Relaxed structures from a DFT study of Ge at the Σ5 (310)[001] symmetric tilt grain boundary in fcc Cu

They can include metastable forms and reference structures, such as a clean host or a free molecule. Learned potentials proposed many of the starting structures, and made any amorphous part.

A periodic cell (Cu159Ge), relaxed in r2SCAN with the first 24 atoms held:
160
Lattice="7.1513 5.6536 0 -7.1513 5.6536 0 0 0 23.2678" pbc="T T T"
Cu 0.894 0.896 0
Cu -4.469 4.713 0
Cu -0.894 4.713 0
Cu 2.682 4.714 0
Cu -2.682 6.549 0
Cu 0.894 6.549 0
Cu 4.47 6.549 0
Cu -0.894 10.367 0
Cu -2.681 3.13 1.147
Cu 0.894 3.131 1.147
Cu -2.682 8.784 1.147
Cu 0.894 8.784 1.147
Cu -0.894 1.404 1.563
Cu -4.469 7.059 1.563
Cu -0.894 7.058 1.563
Cu 2.682 7.058 1.563
Cu -0.894 1.404 21.704
Cu -4.469 7.059 21.704
Cu -0.894 7.058 21.704
Cu 2.682 7.058 21.704
Cu -2.681 3.13 22.12
Cu 0.894 3.131 22.12
Cu -2.682 8.784 22.12
Cu 0.894 8.784 22.12
Cu -6.256 5.357 2.096
Cu -2.68 5.357 2.098
Cu 0.894 5.357 2.098
Cu 4.469 5.357 2.096
Cu -4.467 3.696 2.702
Cu -0.893 3.695 2.704
Cu 2.682 3.696 2.703
Cu -0.892 9.35 2.7
Cu 0.894 1.954 3.287
Cu -2.68 7.609 3.287
Cu 0.895 7.609 3.287
Cu 4.47 7.608 3.287
Cu -4.468 5.932 3.824
Cu -0.892 5.933 3.827
Cu 2.683 5.932 3.824
Cu 6.259 5.931 3.825
Cu -2.679 4.239 4.387
Cu 0.894 4.238 4.386
Cu 4.471 4.241 4.382
Cu 0.897 9.894 4.382
Cu -0.892 2.538 4.968
Cu 2.685 2.541 4.966
Cu -0.891 8.199 4.963
Cu 2.685 8.195 4.965
Cu 0.897 0.84 5.531
Cu -2.68 6.495 5.531
Cu 0.897 6.494 5.53
Cu 4.47 6.494 5.53
Cu -4.465 4.804 6.082
Cu -0.89 4.801 6.086
Cu 2.683 4.805 6.081
Cu -0.89 10.461 6.086
Cu -2.679 8.762 6.649
Cu 0.898 8.762 6.649
Cu -2.68 3.103 6.653
Cu 0.899 3.104 6.653
Cu -0.889 1.407 7.233
Cu -4.463 7.06 7.233
Cu -0.89 7.055 7.214
Cu 2.683 7.062 7.233
Cu -6.249 5.373 7.791
Cu -2.681 5.363 7.792
Cu 0.901 5.365 7.791
Cu 4.469 5.375 7.791
Cu -4.467 3.692 8.335
Cu -0.888 3.686 8.336
Cu 2.688 3.692 8.335
Cu -0.889 9.358 8.327
Cu 0.902 1.954 8.92
Cu -2.685 7.604 8.919
Cu 0.906 7.604 8.917
Cu 4.471 7.609 8.919
Cu -4.463 5.947 9.53
Cu -0.889 5.92 9.511
Cu 2.683 5.949 9.532
Cu 6.263 5.965 9.523
Cu -2.681 4.248 10.065
Cu 0.901 4.247 10.064
Cu 4.462 4.269 10.059
Cu 0.91 9.923 10.059
Cu -0.891 2.523 10.488
Cu 2.673 2.522 10.49
Ge -0.887 8.162 10.499
Cu 2.699 8.178 10.49
Cu 0.905 0.948 11.638
Cu -0.891 4.741 11.638
Cu -4.466 4.761 11.638
Cu 2.688 4.756 11.637
Cu 4.462 6.6 11.638
Cu -0.889 10.439 11.64
Cu -2.707 6.572 11.689
Cu 0.929 6.567 11.681
Cu -0.892 2.516 12.787
Cu 2.691 2.532 12.791
Cu -0.89 8.194 12.797
Cu 2.686 8.189 12.791
Cu 0.898 4.25 13.203
Cu -2.676 4.252 13.206
Cu 4.469 4.269 13.218
Cu 0.905 9.926 13.22
Cu -0.891 5.949 13.747
Cu -4.455 5.958 13.74
Cu 2.676 5.958 13.737
Cu 6.261 5.952 13.75
Cu 0.9 1.96 14.345
Cu 4.473 7.614 14.348
Cu -2.676 7.619 14.356
Cu 0.899 7.62 14.354
Cu -4.465 3.703 14.937
Cu -0.889 3.697 14.931
Cu 2.683 3.703 14.935
Cu -0.891 9.358 14.937
Cu -6.249 5.382 15.474
Cu -2.676 5.377 15.473
Cu 0.896 5.377 15.471
Cu 4.468 5.381 15.473
Cu -0.889 1.414 16.034
Cu -4.466 7.069 16.035
Cu -0.89 7.071 16.035
Cu 2.685 7.068 16.035
Cu -2.678 3.113 16.613
Cu 0.897 3.113 16.613
Cu -2.68 8.769 16.616
Cu 0.898 8.77 16.617
Cu -4.467 4.814 17.183
Cu -0.891 4.813 17.179
Cu 2.683 4.813 17.182
Cu -0.891 10.468 17.18
Cu 0.897 0.846 17.736
Cu -2.679 6.501 17.732
Cu 0.896 6.5 17.732
Cu 4.473 6.499 17.735
Cu -0.892 2.546 18.298
Cu 2.682 2.546 18.301
Cu -0.892 8.2 18.301
Cu 2.684 8.199 18.3
Cu -2.68 4.245 18.881
Cu 0.894 4.244 18.88
Cu 4.471 4.244 18.881
Cu 0.896 9.899 18.882
Cu -4.467 5.936 19.444
Cu -0.893 5.935 19.442
Cu 2.682 5.935 19.443
Cu 6.259 5.936 19.443
Cu 0.895 1.958 19.979
Cu -2.68 7.612 19.979
Cu 0.895 7.612 19.978
Cu 4.471 7.612 19.979
Cu -4.469 3.698 20.565
Cu -0.894 3.696 20.564
Cu 2.681 3.698 20.565
Cu -0.894 9.352 20.567
Cu -6.255 5.359 21.169
Cu -2.679 5.358 21.17
Cu 0.894 5.359 21.17
Cu 4.471 5.358 21.17

A periodic cell (Cu159Ge), relaxed in r2SCAN with the first 24 atoms held:
160
Lattice="7.1513 5.6536 0 -7.1513 5.6536 0 0 0 23.2678" pbc="T T T"
Cu 0.894 0.896 0
Cu -4.469 4.713 0
Cu -0.894 4.713 0
Cu 2.682 4.714 0
Cu -2.682 6.549 0
Cu 0.894 6.549 0
Cu 4.47 6.549 0
Cu -0.894 10.367 0
Cu -2.681 3.13 1.147
Cu 0.894 3.131 1.147
Cu -2.682 8.784 1.147
Cu 0.894 8.784 1.147
Cu -0.894 1.404 1.563
Cu -4.469 7.059 1.563
Cu -0.894 7.058 1.563
Cu 2.682 7.058 1.563
Cu -0.894 1.404 21.704
Cu -4.469 7.059 21.704
Cu -0.894 7.058 21.704
Cu 2.682 7.058 21.704
Cu -2.681 3.13 22.12
Cu 0.894 3.131 22.12
Cu -2.682 8.784 22.12
Cu 0.894 8.784 22.12
Cu -6.256 5.357 2.096
Cu -2.681 5.356 2.096
Cu 0.894 5.357 2.098
Cu 4.47 5.358 2.096
Cu -4.469 3.696 2.701
Cu -0.893 3.696 2.703
Cu 2.683 3.697 2.703
Cu -0.892 9.351 2.702
Cu 0.894 1.956 3.287
Cu -2.68 7.61 3.288
Cu 0.894 7.609 3.288
Cu 4.47 7.61 3.287
Cu -4.466 5.934 3.822
Cu -0.893 5.933 3.825
Cu 2.683 5.934 3.825
Cu 6.26 5.934 3.822
Cu -2.68 4.241 4.385
Cu 0.894 4.241 4.386
Cu 4.472 4.243 4.385
Cu 0.896 9.896 4.385
Cu -0.891 2.544 4.969
Cu 2.685 2.543 4.966
Cu -0.891 8.198 4.968
Cu 2.684 8.197 4.965
Cu 0.897 0.843 5.528
Cu -2.68 6.496 5.533
Cu 0.894 6.495 5.532
Cu 4.472 6.498 5.528
Cu -4.465 4.81 6.083
Cu -0.892 4.808 6.086
Cu 2.685 4.809 6.084
Cu -0.89 10.466 6.083
Cu -2.68 8.763 6.65
Cu 0.898 8.764 6.649
Cu -2.682 3.111 6.652
Cu 0.9 3.11 6.654
Cu -0.889 1.412 7.229
Cu -4.466 7.064 7.229
Cu -0.891 7.061 7.231
Cu 2.686 7.066 7.227
Cu -6.251 5.375 7.789
Cu -2.68 5.371 7.794
Cu 0.901 5.371 7.794
Cu 4.471 5.375 7.789
Cu -4.469 3.699 8.335
Cu -0.888 3.698 8.33
Cu 2.69 3.696 8.336
Cu -0.89 9.342 8.32
Cu 0.898 1.959 8.919
Cu -2.681 7.606 8.915
Cu 0.902 7.607 8.911
Cu 4.474 7.615 8.917
Cu -0.888 5.946 9.518
Cu -4.466 5.952 9.523
Cu 2.687 5.952 9.523
Cu 6.262 5.962 9.507
Cu 4.464 4.244 10.056
Cu -2.678 4.255 10.059
Cu 0.899 4.254 10.058
Cu 0.909 9.899 10.054
Cu -0.89 2.549 10.483
Cu 2.683 2.525 10.484
Cu -0.888 8.157 10.479
Cu 2.688 8.178 10.483
Cu 0.929 0.982 11.638
Cu -4.451 4.765 11.632
Cu -0.889 4.78 11.632
Cu 2.672 4.766 11.63
Cu -2.688 6.601 11.629
Cu 0.907 6.601 11.627
Cu 4.443 6.631 11.634
Ge -0.887 10.443 11.632
Cu 2.687 2.527 12.783
Cu -0.888 2.551 12.787
Cu -0.891 8.155 12.788
Cu 2.692 8.179 12.782
Cu 4.465 4.248 13.209
Cu -2.677 4.255 13.206
Cu 0.901 4.254 13.205
Cu 0.91 9.9 13.21
Cu -0.89 5.944 13.748
Cu -4.465 5.952 13.743
Cu 2.689 5.95 13.741
Cu 6.263 5.964 13.756
Cu 0.901 1.961 14.347
Cu 0.904 7.607 14.349
Cu 4.476 7.614 14.347
Cu -2.68 7.607 14.354
Cu -4.468 3.698 14.93
Cu -0.888 3.699 14.938
Cu 2.691 3.698 14.93
Cu -0.89 9.344 14.946
Cu -6.251 5.376 15.476
Cu -2.679 5.372 15.472
Cu 0.903 5.372 15.471
Cu 4.473 5.376 15.475
Cu -0.889 1.412 16.035
Cu -4.466 7.065 16.039
Cu -0.888 7.062 16.034
Cu 2.687 7.064 16.035
Cu -2.681 3.11 16.613
Cu 0.902 3.111 16.612
Cu -2.679 8.765 16.616
Cu 0.899 8.765 16.616
Cu -4.467 4.81 17.183
Cu -0.89 4.81 17.182
Cu 2.685 4.811 17.184
Cu -0.891 10.466 17.184
Cu 0.897 0.844 17.737
Cu -2.678 6.498 17.732
Cu 0.897 6.498 17.733
Cu 4.473 6.497 17.737
Cu -0.89 2.543 18.296
Cu 2.683 2.544 18.302
Cu -0.892 8.199 18.299
Cu 2.684 8.197 18.299
Cu -2.678 4.243 18.879
Cu 0.895 4.243 18.881
Cu 4.471 4.243 18.882
Cu 0.896 9.895 18.882
Cu -4.466 5.934 19.443
Cu -0.892 5.934 19.442
Cu 2.682 5.934 19.444
Cu 6.26 5.933 19.444
Cu 0.896 1.958 19.979
Cu -2.68 7.611 19.979
Cu 0.895 7.61 19.979
Cu 4.472 7.611 19.978
Cu -4.469 3.697 20.564
Cu -0.894 3.696 20.563
Cu 2.681 3.697 20.565
Cu -0.893 9.35 20.566
Cu -6.255 5.359 21.17
Cu -2.679 5.358 21.17
Cu 0.893 5.358 21.17
Cu 4.469 5.358 21.17

A periodic cell (Cu159Ge), relaxed in r2SCAN with the first 24 atoms held:
160
Lattice="7.1513 5.6536 0 -7.1513 5.6536 0 0 0 23.2678" pbc="T T T"
Cu 0.894 0.896 0
Cu -4.469 4.713 0
Cu -0.894 4.713 0
Cu 2.682 4.714 0
Cu -2.682 6.549 0
Cu 0.894 6.549 0
Cu 4.47 6.549 0
Cu -0.894 10.367 0
Cu -2.681 3.13 1.147
Cu 0.894 3.131 1.147
Cu -2.682 8.784 1.147
Cu 0.894 8.784 1.147
Cu -0.894 1.404 1.563
Cu -4.469 7.059 1.563
Cu -0.894 7.058 1.563
Cu 2.682 7.058 1.563
Cu -0.894 1.404 21.704
Cu -4.469 7.059 21.704
Cu -0.894 7.058 21.704
Cu 2.682 7.058 21.704
Cu -2.681 3.13 22.12
Cu 0.894 3.131 22.12
Cu -2.682 8.784 22.12
Cu 0.894 8.784 22.12
Cu -6.255 5.356 2.095
Cu -2.681 5.356 2.097
Cu 0.894 5.356 2.097
Cu 4.47 5.356 2.094
Cu -4.468 3.695 2.701
Cu -0.894 3.694 2.703
Cu 2.683 3.696 2.703
Cu -0.893 9.349 2.702
Cu 0.895 1.953 3.285
Cu -2.681 7.608 3.289
Cu 0.894 7.607 3.285
Cu 4.47 7.608 3.287
Cu -4.467 5.93 3.825
Cu -0.894 5.93 3.825
Cu 2.683 5.932 3.822
Cu 6.261 5.931 3.821
Cu -2.681 4.237 4.385
Cu 0.895 4.238 4.383
Cu 4.472 4.241 4.383
Cu 0.897 9.892 4.382
Cu -0.89 2.539 4.967
Cu 2.683 2.539 4.965
Cu -0.891 8.193 4.964
Cu 2.682 8.195 4.964
Cu 0.897 0.837 5.528
Cu -2.68 6.489 5.533
Cu 0.894 6.492 5.527
Cu 4.472 6.494 5.527
Cu -4.467 4.803 6.086
Cu -0.889 4.803 6.087
Cu 2.683 4.806 6.082
Cu -0.889 10.46 6.08
Cu -2.677 3.106 6.648
Cu -2.68 8.753 6.639
Cu 0.896 8.759 6.649
Cu 0.896 3.102 6.65
Cu -0.888 1.407 7.229
Cu -4.47 7.054 7.232
Cu -0.887 7.056 7.23
Cu 2.683 7.064 7.226
Cu -6.255 5.367 7.793
Cu -2.676 5.362 7.796
Cu 0.897 5.366 7.795
Cu 4.471 5.376 7.782
Cu -4.47 3.694 8.338
Cu -0.884 3.691 8.34
Cu 2.665 3.682 8.324
Cu -0.871 9.338 8.321
Cu 0.893 1.954 8.927
Cu -2.679 7.584 8.912
Cu 0.901 7.61 8.923
Cu 4.472 7.631 8.906
Cu -4.475 5.94 9.523
Cu -0.881 5.94 9.522
Cu 2.667 5.965 9.519
Cu 6.274 5.965 9.518
Cu 0.891 4.243 10.082
Ge 4.473 4.24 10.06
Cu -2.679 4.26 10.067
Cu 0.902 9.901 10.077
Cu -0.906 2.527 10.495
Cu 2.682 2.498 10.499
Cu -0.884 8.154 10.496
Cu 2.697 8.182 10.493
Cu 0.887 0.949 11.629
Cu -4.469 4.772 11.636
Cu -0.891 4.772 11.637
Cu 2.711 4.771 11.64
Cu 0.908 6.597 11.616
Cu -0.914 10.431 11.64
Cu -2.681 6.579 11.693
Cu 4.473 6.674 11.768
Cu -0.867 2.544 12.793
Cu 2.671 2.525 12.801
Cu -0.87 8.176 12.799
Cu 2.665 8.197 12.791
Cu 4.475 4.248 13.248
Cu -2.678 4.251 13.202
Cu 0.911 4.266 13.194
Cu 0.886 9.92 13.196
Cu -4.469 5.953 13.743
Cu -0.886 5.951 13.744
Cu 2.685 5.963 13.745
Cu 6.262 5.964 13.748
Cu -2.676 7.611 14.345
Cu 4.474 7.624 14.343
Cu 0.898 1.966 14.364
Cu 0.902 7.62 14.364
Cu -4.471 3.706 14.933
Cu -0.885 3.706 14.934
Cu 2.682 3.705 14.938
Cu -0.888 9.358 14.938
Cu -6.255 5.38 15.471
Cu -2.677 5.376 15.469
Cu 0.899 5.38 15.471
Cu 4.473 5.387 15.478
Cu -0.893 1.42 16.039
Cu -4.464 7.07 16.035
Cu -0.892 7.07 16.035
Cu 2.688 7.072 16.038
Cu -2.678 3.116 16.611
Cu 0.898 3.118 16.619
Cu -2.679 8.77 16.613
Cu 0.896 8.77 16.618
Cu -4.467 4.815 17.18
Cu -0.892 4.815 17.181
Cu 2.684 4.816 17.183
Cu -0.892 10.47 17.182
Cu 0.896 0.849 17.733
Cu -2.679 6.501 17.732
Cu 0.896 6.501 17.734
Cu 4.473 6.502 17.738
Cu -0.892 2.548 18.301
Cu 2.684 2.548 18.301
Cu -0.893 8.201 18.3
Cu 2.684 8.202 18.3
Cu -2.68 4.246 18.88
Cu 0.895 4.247 18.882
Cu 4.471 4.245 18.881
Cu 0.896 9.9 18.882
Cu -4.468 5.937 19.442
Cu -0.894 5.936 19.443
Cu 2.682 5.936 19.445
Cu 6.26 5.936 19.445
Cu 0.896 1.958 19.979
Cu -2.681 7.612 19.979
Cu 0.895 7.612 19.979
Cu 4.471 7.613 19.979
Cu -4.469 3.699 20.565
Cu -0.894 3.699 20.566
Cu 2.682 3.699 20.566
Cu -0.894 9.353 20.566
Cu -6.255 5.358 21.17
Cu -2.681 5.359 21.169
Cu 0.893 5.359 21.171
Cu 4.47 5.359 21.17

A periodic cell (Cu159Ge), relaxed in r2SCAN with the first 24 atoms held:
160
Lattice="7.1513 5.6536 0 -7.1513 5.6536 0 0 0 23.2678" pbc="T T T"
Cu 0.894 0.896 0
Cu -4.469 4.713 0
Cu -0.894 4.713 0
Cu 2.682 4.714 0
Cu -2.682 6.549 0
Cu 0.894 6.549 0
Cu 4.47 6.549 0
Cu -0.894 10.367 0
Cu -2.681 3.13 1.147
Cu 0.894 3.131 1.147
Cu -2.682 8.784 1.147
Cu 0.894 8.784 1.147
Cu -0.894 1.404 1.563
Cu -4.469 7.059 1.563
Cu -0.894 7.058 1.563
Cu 2.682 7.058 1.563
Cu -0.894 1.404 21.704
Cu -4.469 7.059 21.704
Cu -0.894 7.058 21.704
Cu 2.682 7.058 21.704
Cu -2.681 3.13 22.12
Cu 0.894 3.131 22.12
Cu -2.682 8.784 22.12
Cu 0.894 8.784 22.12
Cu -6.256 5.357 2.096
Cu -2.681 5.357 2.096
Cu 0.893 5.357 2.096
Cu 4.469 5.356 2.095
Cu -4.467 3.696 2.702
Cu -0.894 3.697 2.703
Cu 2.682 3.697 2.7
Cu -0.893 9.35 2.7
Cu 0.894 1.955 3.286
Cu -2.681 7.61 3.286
Cu 0.896 7.609 3.286
Cu 4.47 7.609 3.288
Cu -4.467 5.934 3.824
Cu -0.892 5.933 3.824
Cu 2.684 5.932 3.822
Cu 6.258 5.931 3.824
Cu -2.68 4.242 4.388
Cu 0.896 4.241 4.383
Cu 4.471 4.241 4.381
Cu 0.896 9.895 4.382
Cu -0.894 2.541 4.966
Cu 2.683 2.545 4.964
Cu -0.889 8.197 4.963
Cu 2.685 8.195 4.967
Cu 0.893 0.842 5.529
Cu -2.679 6.499 5.529
Cu 0.899 6.495 5.529
Cu 4.469 6.493 5.531
Cu -4.468 4.808 6.084
Cu -0.889 4.808 6.083
Cu 2.685 4.808 6.083
Cu -0.89 10.46 6.085
Cu 0.894 3.11 6.648
Cu -2.678 8.768 6.644
Cu 0.899 8.762 6.648
Cu -2.68 3.105 6.652
Cu -0.892 1.408 7.233
Cu -4.471 7.067 7.223
Cu -0.883 7.067 7.222
Cu 2.687 7.061 7.233
Cu -6.26 5.369 7.792
Cu -2.678 5.37 7.78
Cu 0.904 5.371 7.792
Cu 4.474 5.372 7.793
Cu -4.471 3.69 8.33
Cu -0.886 3.691 8.33
Cu 2.681 3.699 8.334
Cu -0.883 9.35 8.336
Cu 0.893 1.959 8.915
Cu -2.677 7.618 8.881
Cu 0.902 7.614 8.916
Cu 4.474 7.601 8.922
Cu -4.487 5.938 9.487
Cu -0.867 5.938 9.487
Cu 2.679 5.952 9.533
Cu 6.27 5.951 9.531
Cu -2.678 4.23 10.028
Cu 4.475 4.265 10.043
Cu 0.897 4.248 10.081
Cu 0.9 9.901 10.083
Cu -0.891 2.529 10.484
Cu 2.682 2.519 10.473
Cu -0.887 8.171 10.476
Cu 2.686 8.185 10.485
Cu 0.852 0.943 11.633
Cu 2.703 4.749 11.632
Cu -4.44 4.788 11.632
Cu -0.912 4.782 11.63
Cu 0.943 6.594 11.631
Cu 4.47 6.604 11.631
Ge -2.673 6.652 11.631
Cu -0.906 10.408 11.632
Cu -0.892 2.529 12.782
Cu 2.692 2.517 12.792
Cu -0.889 8.177 12.794
Cu 2.686 8.184 12.783
Cu -2.677 4.23 13.234
Cu 0.899 4.244 13.18
Cu 4.475 4.269 13.224
Cu 0.901 9.902 13.183
Cu 2.677 5.951 13.733
Cu 6.27 5.95 13.736
Cu -4.487 5.939 13.779
Cu -0.867 5.94 13.775
Cu 0.897 1.959 14.346
Cu 4.475 7.602 14.344
Cu -2.675 7.623 14.39
Cu 0.902 7.615 14.35
Cu -4.47 3.693 14.936
Cu -0.884 3.692 14.934
Cu 2.681 3.698 14.931
Cu -0.883 9.354 14.934
Cu -6.259 5.37 15.475
Cu -2.678 5.372 15.485
Cu 0.906 5.37 15.471
Cu 4.474 5.374 15.474
Cu -0.89 1.409 16.032
Cu -4.471 7.067 16.043
Cu -0.884 7.067 16.044
Cu 2.687 7.062 16.033
Cu -2.677 3.108 16.613
Cu 0.895 3.11 16.616
Cu -2.678 8.77 16.623
Cu 0.9 8.764 16.618
Cu -4.469 4.81 17.184
Cu -0.889 4.809 17.183
Cu 2.684 4.807 17.182
Cu -0.89 10.463 17.185
Cu 0.895 0.843 17.736
Cu -2.679 6.499 17.737
Cu 0.9 6.495 17.735
Cu 4.473 6.496 17.735
Cu -0.893 2.543 18.3
Cu 2.683 2.543 18.303
Cu -0.89 8.197 18.303
Cu 2.686 8.198 18.3
Cu -2.679 4.243 18.88
Cu 0.896 4.241 18.883
Cu 4.472 4.243 18.885
Cu 0.895 9.897 18.884
Cu -4.469 5.934 19.444
Cu -0.892 5.933 19.442
Cu 2.685 5.933 19.442
Cu 6.258 5.934 19.444
Cu 0.894 1.956 19.98
Cu -2.68 7.61 19.98
Cu 0.897 7.61 19.98
Cu 4.47 7.61 19.979
Cu -4.468 3.697 20.566
Cu -0.895 3.696 20.564
Cu 2.682 3.697 20.567
Cu -0.893 9.351 20.567
Cu -6.256 5.358 21.17
Cu -2.68 5.358 21.17
Cu 0.895 5.359 21.169
Cu 4.472 5.359 21.171

A periodic cell (Cu159Ge), relaxed in r2SCAN with the first 24 atoms held:
160
Lattice="7.1513 5.6536 0 -7.1513 5.6536 0 0 0 23.2678" pbc="T T T"
Cu 0.894 0.896 0
Cu -4.469 4.713 0
Cu -0.894 4.713 0
Cu 2.682 4.714 0
Cu -2.682 6.549 0
Cu 0.894 6.549 0
Cu 4.47 6.549 0
Cu -0.894 10.367 0
Cu -2.681 3.13 1.147
Cu 0.894 3.131 1.147
Cu -2.682 8.784 1.147
Cu 0.894 8.784 1.147
Cu -0.894 1.404 1.563
Cu -4.469 7.059 1.563
Cu -0.894 7.058 1.563
Cu 2.682 7.058 1.563
Cu -0.894 1.404 21.704
Cu -4.469 7.059 21.704
Cu -0.894 7.058 21.704
Cu 2.682 7.058 21.704
Cu -2.681 3.13 22.12
Cu 0.894 3.131 22.12
Cu -2.682 8.784 22.12
Cu 0.894 8.784 22.12
Cu -6.257 5.355 2.097
Cu -2.681 5.356 2.097
Cu 0.895 5.355 2.097
Cu 4.47 5.355 2.095
Cu -4.468 3.693 2.701
Cu -0.893 3.693 2.705
Cu 2.682 3.693 2.701
Cu -0.892 9.346 2.701
Cu 0.892 1.95 3.287
Cu -2.682 7.606 3.286
Cu 0.896 7.605 3.285
Cu 4.471 7.604 3.287
Cu -4.469 5.928 3.823
Cu -0.892 5.929 3.821
Cu 2.685 5.927 3.822
Cu 6.257 5.925 3.823
Cu -2.681 4.233 4.384
Cu 0.895 4.234 4.383
Cu 4.47 4.235 4.38
Cu 0.896 9.888 4.382
Cu -0.892 2.529 4.967
Cu 2.681 2.535 4.962
Cu -0.891 8.192 4.963
Cu 2.686 8.187 4.963
Cu 0.896 0.831 5.532
Cu -2.682 6.487 5.527
Cu 0.898 6.487 5.526
Cu 4.47 6.484 5.532
Cu -4.467 4.794 6.083
Cu -0.891 4.791 6.073
Cu 2.684 4.797 6.082
Cu -0.89 10.454 6.086
Cu -2.681 8.758 6.646
Cu 0.898 8.756 6.646
Cu -2.682 3.092 6.652
Cu 0.897 3.095 6.652
Cu -0.89 1.392 7.237
Cu -4.467 7.051 7.227
Cu -0.891 7.061 7.205
Cu 2.683 7.052 7.229
Cu -6.249 5.358 7.796
Cu -2.693 5.351 7.787
Cu 0.91 5.352 7.787
Cu 4.468 5.361 7.796
Cu -4.468 3.679 8.342
Cu -0.891 3.655 8.328
Cu 2.687 3.68 8.341
Cu -0.89 9.356 8.338
Cu 0.902 1.94 8.925
Cu -2.69 7.613 8.905
Cu 0.906 7.615 8.906
Cu 4.466 7.595 8.927
Cu -4.479 5.939 9.527
Ge -0.89 5.94 9.527
Cu 2.697 5.941 9.528
Cu 6.259 5.938 9.526
Cu -2.691 4.217 10.077
Cu 0.911 4.215 10.074
Cu 4.47 4.242 10.071
Cu 0.898 9.895 10.072
Cu -0.892 2.494 10.497
Cu 2.695 2.507 10.498
Cu -0.893 8.165 10.499
Cu 2.672 8.165 10.499
Cu 0.897 0.943 11.648
Cu -4.464 4.768 11.638
Cu -0.89 4.785 11.638
Cu 2.685 4.765 11.637
Cu 4.468 6.597 11.642
Cu -0.893 10.412 11.631
Cu -2.717 6.625 11.783
Cu 0.94 6.627 11.793
Cu -0.89 2.543 12.79
Cu 2.668 2.545 12.796
Cu -0.889 8.205 12.805
Cu 2.71 8.204 12.797
Cu -2.672 4.271 13.209
Cu 0.895 4.269 13.209
Cu 4.474 4.261 13.206
Cu 0.899 9.916 13.205
Cu -4.473 5.962 13.743
Cu 2.693 5.964 13.741
Cu 6.261 5.961 13.733
Cu -0.891 5.969 13.754
Cu -2.684 7.626 14.349
Cu 0.906 7.627 14.349
Cu 0.891 1.971 14.354
Cu 4.482 7.626 14.356
Cu -4.463 3.714 14.939
Cu -0.89 3.712 14.937
Cu 2.682 3.712 14.938
Cu -0.89 9.366 14.943
Cu -6.254 5.385 15.47
Cu -2.679 5.389 15.475
Cu 0.899 5.388 15.474
Cu 4.475 5.384 15.469
Cu -0.89 1.42 16.035
Cu -4.47 7.075 16.035
Cu -0.89 7.079 16.035
Cu 2.688 7.075 16.035
Cu -2.678 3.123 16.616
Cu 0.896 3.123 16.616
Cu -2.68 8.772 16.614
Cu 0.9 8.773 16.615
Cu -4.469 4.82 17.184
Cu -0.892 4.821 17.182
Cu 2.685 4.819 17.183
Cu -0.891 10.472 17.183
Cu 0.895 0.851 17.733
Cu -2.68 6.505 17.735
Cu 0.898 6.505 17.734
Cu 4.474 6.505 17.733
Cu -0.893 2.551 18.3
Cu 2.682 2.55 18.301
Cu -0.892 8.204 18.301
Cu 2.685 8.204 18.301
Cu -2.68 4.249 18.882
Cu 0.894 4.249 18.882
Cu 4.472 4.249 18.88
Cu 0.896 9.902 18.881
Cu -4.47 5.939 19.444
Cu -0.893 5.938 19.444
Cu 2.684 5.939 19.443
Cu 6.259 5.939 19.443
Cu 0.894 1.96 19.979
Cu -2.68 7.614 19.978
Cu 0.896 7.614 19.978
Cu 4.471 7.614 19.979
Cu -4.47 3.7 20.566
Cu -0.894 3.7 20.567
Cu 2.682 3.701 20.565
Cu -0.893 9.354 20.566
Cu -6.256 5.359 21.169
Cu -2.682 5.36 21.17
Cu 0.895 5.36 21.17
Cu 4.471 5.359 21.169
